Relaxed structures from a DFT study of Cl substituting for Al at the coincidence interface of IrAl(110) with Ta-terminated WC-type TaN(0001)

They can include metastable forms and reference structures, such as a clean host or a free molecule. Learned potentials proposed many of the starting structures, and made any amorphous part.

A slab (Al53ClIr54N48Ta64), relaxed in r2SCAN with the first 50 atoms held:
220
Lattice="8.9807 4.2335 0 -8.9807 8.4671 0 0 0 34.85" pbc="T T F"
N -1.95 5.707 13.745
N 2.542 7.819 13.743
N -0.244 8.087 13.735
N -3.048 8.346 13.741
N 0.279 0.396 13.771
N 4.77 2.49 13.796
N 1.943 2.751 13.801
N -0.867 3.027 13.798
N 6.431 4.882 13.774
N 3.621 5.139 13.768
N 0.834 5.423 13.755
N -4.744 5.977 13.754
N 5.324 7.54 13.77
N -5.87 8.606 13.757
N 1.433 10.465 13.773
N -1.383 10.711 13.787
Ta 7.754 3.913 15.245
Ta 4.907 4.146 15.25
Ta 2.093 4.402 15.232
Ta -0.686 4.708 15.226
Ta -3.432 4.993 15.222
Ta 3.816 6.78 15.239
Ta 1.089 7.094 15.209
Ta -1.684 7.385 15.189
Ta -4.498 7.653 15.209
Ta -7.346 7.911 15.234
Ta 2.78 9.493 15.228
Ta -0.026 9.739 15.248
Ta 3.264 1.744 15.273
Ta 0.398 1.987 15.285
Ta 6.559 6.486 15.271
Ta -2.857 9.975 15.262
Ir -1.328 6.019 17.545
Ir 1.797 1.844 17.639
Al -2.725 3.888 17.629
Al 6.279 3.965 17.634
Ir 1.757 6.003 17.62
Ir -4.348 6.069 17.555
Al 3.213 8.14 17.605
Al -5.789 8.193 17.612
Al -2.82 8.19 17.594
Al 0.174 8.168 17.595
Ir -4.238 10.334 17.624
Ir -1.291 10.347 17.609
Ir 1.663 10.329 17.58
Al 0.239 12.428 17.623
Ir -1.173 1.817 17.67
Al 0.322 3.906 17.663
Al 3.326 3.947 17.651
Ir 4.801 6.023 17.682
Ta 3.279 1.807 6.509
Ta 0.472 2.071 6.51
Ta -2.334 2.334 6.508
Ta 7.769 3.925 6.51
Ta 4.963 4.188 6.51
Ta 2.157 4.451 6.508
Ta -0.649 4.715 6.504
Ta -3.456 4.981 6.502
Ta 3.841 6.833 6.505
Ta 1.035 7.098 6.501
Ta -1.772 7.364 6.5
Ta -4.579 7.629 6.503
Ta -7.386 7.894 6.507
Ta 2.719 9.481 6.502
Ta -0.088 9.746 6.503
Ta -2.895 10.011 6.506
N 0.283 0.398 7.984
N 4.774 2.515 7.984
N 1.967 2.778 7.985
N -0.839 3.041 7.984
N 6.457 4.895 7.986
N 3.651 5.159 7.983
N 0.846 5.423 7.979
N -1.96 5.689 7.976
N -4.766 5.955 7.976
N 5.336 7.54 7.98
N 2.531 7.806 7.977
N -0.275 8.072 7.975
N -3.082 8.338 7.976
N -5.89 8.602 7.981
N 1.408 10.454 7.978
N -1.399 10.719 7.981
Ta 3.28 1.801 9.416
Ta 0.473 2.064 9.418
Ta -2.334 2.328 9.415
Ta 7.771 3.917 9.416
Ta 4.963 4.18 9.416
Ta 2.157 4.444 9.413
Ta -0.648 4.709 9.409
Ta -3.453 4.975 9.406
Ta 3.842 6.826 9.409
Ta 1.038 7.092 9.403
Ta -1.768 7.358 9.401
Ta -4.575 7.623 9.405
Ta -7.383 7.888 9.412
Ta 2.722 9.475 9.406
Ta -0.084 9.741 9.408
Ta -2.892 10.005 9.412
N 0.283 0.394 10.876
N 4.774 2.51 10.876
N 1.964 2.772 10.877
N -0.843 3.036 10.876
N 6.455 4.889 10.878
N 3.649 5.152 10.874
N 0.844 5.419 10.866
N -1.959 5.686 10.861
N -4.762 5.955 10.861
N 5.335 7.536 10.87
N 2.534 7.805 10.862
N -0.269 8.073 10.857
N -3.077 8.337 10.859
N -5.888 8.599 10.868
N 1.413 10.454 10.865
N -1.396 10.717 10.871
Ta 3.278 1.799 12.335
Ta 0.464 2.061 12.34
Ta -2.342 2.325 12.334
Ta 7.767 3.916 12.336
Ta 4.955 4.175 12.337
Ta 2.148 4.438 12.328
Ta -0.653 4.707 12.321
Ta -3.453 4.978 12.316
Ta 3.838 6.826 12.322
Ta 1.041 7.096 12.309
Ta -1.759 7.364 12.303
Ta -4.567 7.629 12.313
Ta -7.38 7.891 12.328
Ta 2.728 9.482 12.316
Ta -0.077 9.747 12.321
Ta -2.888 10.007 12.328
Al -5.768 6.037 19.7
Al -2.776 6.036 19.68
Al 0.228 6.041 19.684
Al 3.243 6.046 19.731
Ir -1.276 8.159 19.735
Ir 1.72 8.159 19.736
Al 0.231 10.277 19.724
Al 0.266 1.815 19.782
Al 3.255 1.817 19.771
Ir -1.246 3.925 19.771
Ir 1.762 3.919 19.797
Ir 4.756 3.923 19.817
Ir 7.74 3.934 19.812
Al 6.252 6.047 19.769
Ir -7.24 8.173 19.784
Ir -4.26 8.169 19.757
Ir 4.726 8.161 19.753
Al -2.747 10.282 19.751
Ir -4.251 6.044 21.842
Ir 1.734 6.049 21.848
Ir -1.26 6.05 21.841
Ir 1.738 10.27 21.85
Ir -1.248 1.815 21.89
Ir 1.75 1.809 21.89
Al -2.753 3.932 21.867
Al 0.245 3.932 21.878
Al 3.247 3.928 21.894
Al 6.239 3.925 21.9
Ir 4.736 6.05 21.874
Al -5.742 8.156 21.879
Al -2.753 8.154 21.868
Al 0.235 8.155 21.855
Al 3.23 8.161 21.857
Ir -4.242 10.268 21.889
Ir -1.251 10.263 21.871
Al 0.25 12.392 21.892
Al 0.251 1.809 24.018
Al 3.228 1.806 24.036
Ir -1.255 3.935 23.957
Ir 1.739 3.933 23.963
Ir 4.737 3.924 23.979
Ir 7.733 3.919 23.971
Al -5.74 6.041 23.988
Al -2.749 6.041 23.991
Al 0.235 6.042 23.988
Al 3.227 6.045 23.981
Al 6.237 6.044 24.015
Ir -7.233 8.15 23.966
Ir -4.243 8.156 23.97
Ir -1.251 8.156 23.981
Ir 1.733 8.16 23.955
Ir 4.731 8.162 23.957
Al -2.74 10.273 24.008
Al 0.244 10.275 23.999
Ir -1.275 1.811 26.041
Ir -4.246 6.039 26.047
Ir 1.732 6.044 26.032
Ir 4.705 6.042 26.034
Ir 1.741 10.277 26.033
Ir 1.743 1.805 26.072
Al -2.76 3.921 26.142
Al 0.257 3.886 26.126
Al 3.232 3.921 26.134
Al 6.231 3.934 26.149
Ir -1.251 6.013 26.06
Al -5.726 8.157 26.15
Al -2.733 8.153 26.132
Al 0.239 8.158 26.141
Al 3.223 8.163 26.11
Ir -4.225 10.276 26.059
Ir -1.243 10.3 26.069
Al 0.263 12.43 26.132
Ir 4.72 3.924 28.123
Ir 7.786 3.894 28.1
Ir -1.206 3.953 28.094
Ir 1.737 3.985 28.095
Ir -7.228 8.094 28.098
Ir -4.195 8.16 28.129
Ir -1.259 8.155 28.126
Ir 1.758 8.164 28.113
Ir 4.683 8.153 28.107
Al 6.135 6.051 28.247
Al 3.227 1.791 28.275
Al -2.731 6.003 28.33
Al -5.742 6.073 28.339
Al 0.253 6.084 28.336
Al 0.252 10.232 28.34
Al -2.71 10.305 28.341
Al 3.197 6.025 28.354
Cl -1.001 1.769 29.664

A slab (Al53ClIr54N48Ta64), relaxed in r2SCAN with the first 50 atoms held:
220
Lattice="8.9807 4.2335 0 -8.9807 8.4671 0 0 0 34.85" pbc="T T F"
N -1.95 5.707 13.745
N 2.542 7.819 13.743
N -0.244 8.087 13.735
N -3.048 8.346 13.741
N 0.279 0.396 13.771
N 4.77 2.49 13.796
N 1.943 2.751 13.801
N -0.867 3.027 13.798
N 6.431 4.882 13.774
N 3.621 5.139 13.768
N 0.834 5.423 13.755
N -4.744 5.977 13.754
N 5.324 7.54 13.77
N -5.87 8.606 13.757
N 1.433 10.465 13.773
N -1.383 10.711 13.787
Ta 7.754 3.913 15.245
Ta 4.907 4.146 15.25
Ta 2.093 4.402 15.232
Ta -0.686 4.708 15.226
Ta -3.432 4.993 15.222
Ta 3.816 6.78 15.239
Ta 1.089 7.094 15.209
Ta -1.684 7.385 15.189
Ta -4.498 7.653 15.209
Ta -7.346 7.911 15.234
Ta 2.78 9.493 15.228
Ta -0.026 9.739 15.248
Ta 3.264 1.744 15.273
Ta 0.398 1.987 15.285
Ta 6.559 6.486 15.271
Ta -2.857 9.975 15.262
Ir -1.328 6.019 17.545
Ir 1.797 1.844 17.639
Al -2.725 3.888 17.629
Al 6.279 3.965 17.634
Ir 1.757 6.003 17.62
Ir -4.348 6.069 17.555
Al 3.213 8.14 17.605
Al -5.789 8.193 17.612
Al -2.82 8.19 17.594
Al 0.174 8.168 17.595
Ir -4.238 10.334 17.624
Ir -1.291 10.347 17.609
Ir 1.663 10.329 17.58
Al 0.239 12.428 17.623
Ir -1.173 1.817 17.67
Al 0.322 3.906 17.663
Al 3.326 3.947 17.651
Ir 4.801 6.023 17.682
Ta 3.279 1.808 6.509
Ta 0.472 2.071 6.51
Ta -2.334 2.334 6.508
Ta 7.769 3.925 6.51
Ta 4.963 4.188 6.51
Ta 2.157 4.451 6.507
Ta -0.649 4.716 6.504
Ta -3.456 4.981 6.502
Ta 3.841 6.833 6.505
Ta 1.035 7.098 6.501
Ta -1.772 7.364 6.5
Ta -4.579 7.629 6.502
Ta -7.386 7.894 6.507
Ta 2.719 9.481 6.502
Ta -0.088 9.746 6.503
Ta -2.895 10.011 6.506
N 0.283 0.398 7.984
N 4.774 2.515 7.984
N 1.967 2.778 7.985
N -0.839 3.041 7.984
N 6.457 4.895 7.986
N 3.651 5.159 7.983
N 0.846 5.423 7.979
N -1.96 5.689 7.976
N -4.766 5.955 7.976
N 5.336 7.54 7.98
N 2.531 7.806 7.977
N -0.275 8.072 7.975
N -3.082 8.338 7.976
N -5.89 8.602 7.98
N 1.408 10.454 7.978
N -1.399 10.719 7.981
Ta 3.28 1.801 9.416
Ta 0.472 2.064 9.418
Ta -2.334 2.328 9.415
Ta 7.771 3.918 9.416
Ta 4.963 4.18 9.416
Ta 2.157 4.444 9.413
Ta -0.648 4.709 9.409
Ta -3.453 4.975 9.406
Ta 3.842 6.826 9.409
Ta 1.038 7.092 9.403
Ta -1.768 7.358 9.401
Ta -4.575 7.624 9.405
Ta -7.383 7.888 9.412
Ta 2.722 9.475 9.405
Ta -0.084 9.741 9.408
Ta -2.892 10.005 9.412
N 0.283 0.394 10.876
N 4.774 2.51 10.876
N 1.964 2.772 10.877
N -0.843 3.036 10.876
N 6.455 4.889 10.878
N 3.649 5.152 10.874
N 0.844 5.419 10.866
N -1.959 5.687 10.861
N -4.762 5.955 10.861
N 5.335 7.536 10.87
N 2.534 7.805 10.862
N -0.269 8.073 10.857
N -3.077 8.337 10.859
N -5.888 8.599 10.868
N 1.413 10.454 10.865
N -1.396 10.717 10.871
Ta 3.278 1.799 12.335
Ta 0.464 2.061 12.34
Ta -2.342 2.325 12.334
Ta 7.767 3.916 12.336
Ta 4.955 4.175 12.337
Ta 2.148 4.439 12.328
Ta -0.653 4.707 12.321
Ta -3.453 4.978 12.316
Ta 3.838 6.826 12.322
Ta 1.041 7.096 12.309
Ta -1.759 7.364 12.303
Ta -4.567 7.629 12.313
Ta -7.38 7.891 12.328
Ta 2.728 9.482 12.316
Ta -0.077 9.747 12.321
Ta -2.888 10.007 12.328
Al -5.768 6.039 19.7
Al -2.776 6.036 19.68
Al 0.229 6.041 19.684
Al 3.242 6.047 19.729
Ir -1.275 8.159 19.735
Ir 1.719 8.161 19.735
Al 0.229 10.279 19.726
Al 0.268 1.815 19.781
Al 3.255 1.818 19.772
Ir -1.244 3.924 19.771
Ir 1.762 3.919 19.798
Ir 4.756 3.926 19.818
Ir 7.74 3.937 19.812
Al 6.253 6.048 19.769
Ir -7.241 8.174 19.785
Ir -4.259 8.169 19.757
Ir 4.726 8.162 19.752
Al -2.747 10.284 19.75
Ir -4.252 6.044 21.841
Ir -1.259 6.045 21.838
Ir 1.735 6.053 21.848
Ir -1.245 1.817 21.893
Ir 1.748 1.81 21.893
Al -2.752 3.933 21.867
Al 0.248 3.932 21.88
Al 3.245 3.93 21.893
Al 6.241 3.927 21.901
Ir 4.735 6.055 21.871
Al -5.742 8.158 21.879
Al -2.755 8.156 21.865
Al 0.234 8.158 21.856
Al 3.23 8.163 21.856
Ir -4.24 10.27 21.886
Ir -1.255 10.268 21.872
Ir 1.737 10.273 21.851
Al 0.248 12.393 21.894
Al 0.263 1.808 24.035
Al 3.241 1.807 24.022
Ir -1.251 3.928 23.965
Ir 1.742 3.934 23.965
Ir 4.734 3.931 23.971
Ir 7.733 3.92 23.982
Al -5.742 6.043 23.992
Al -2.75 6.043 23.983
Al 0.239 6.046 23.982
Al 3.233 6.047 23.987
Al 6.23 6.044 23.998
Ir -7.235 8.153 23.97
Ir -4.245 8.153 23.963
Ir -1.258 8.157 23.962
Ir 1.739 8.166 23.958
Ir 4.731 8.169 23.961
Al -2.764 10.273 24.03
Al 0.246 10.274 23.992
Ir -1.25 6.04 26.043
Ir 1.74 6.043 26.023
Ir 4.727 6.046 26.028
Ir -4.237 6.055 26.042
Ir 1.733 10.289 26.045
Ir -1.267 1.8 26.053
Ir 1.744 1.806 26.074
Al -2.754 3.927 26.12
Al 0.236 3.924 26.141
Al 3.237 3.892 26.143
Al 6.235 3.921 26.143
Al -5.739 8.182 26.145
Al 0.244 8.155 26.116
Al 3.233 8.161 26.128
Ir -4.244 10.27 26.074
Ir -1.241 10.271 26.053
Al -2.756 8.159 26.159
Al 0.258 12.398 26.163
Ir -1.284 3.904 28.123
Ir 7.734 3.905 28.138
Ir 1.737 3.986 28.092
Ir 4.735 3.991 28.092
Ir -1.227 8.148 28.122
Ir 1.711 8.126 28.109
Ir 4.751 8.13 28.11
Ir -4.297 8.047 28.161
Ir -7.174 8.053 28.164
Al 0.264 1.794 28.256
Al -5.744 5.915 28.296
Al -2.751 6.04 28.342
Al 0.238 6.001 28.337
Al 6.218 6.015 28.339
Al 3.23 6.073 28.329
Al -2.774 10.249 28.251
Al 0.268 10.277 28.345
Cl -5.739 9.076 29.839
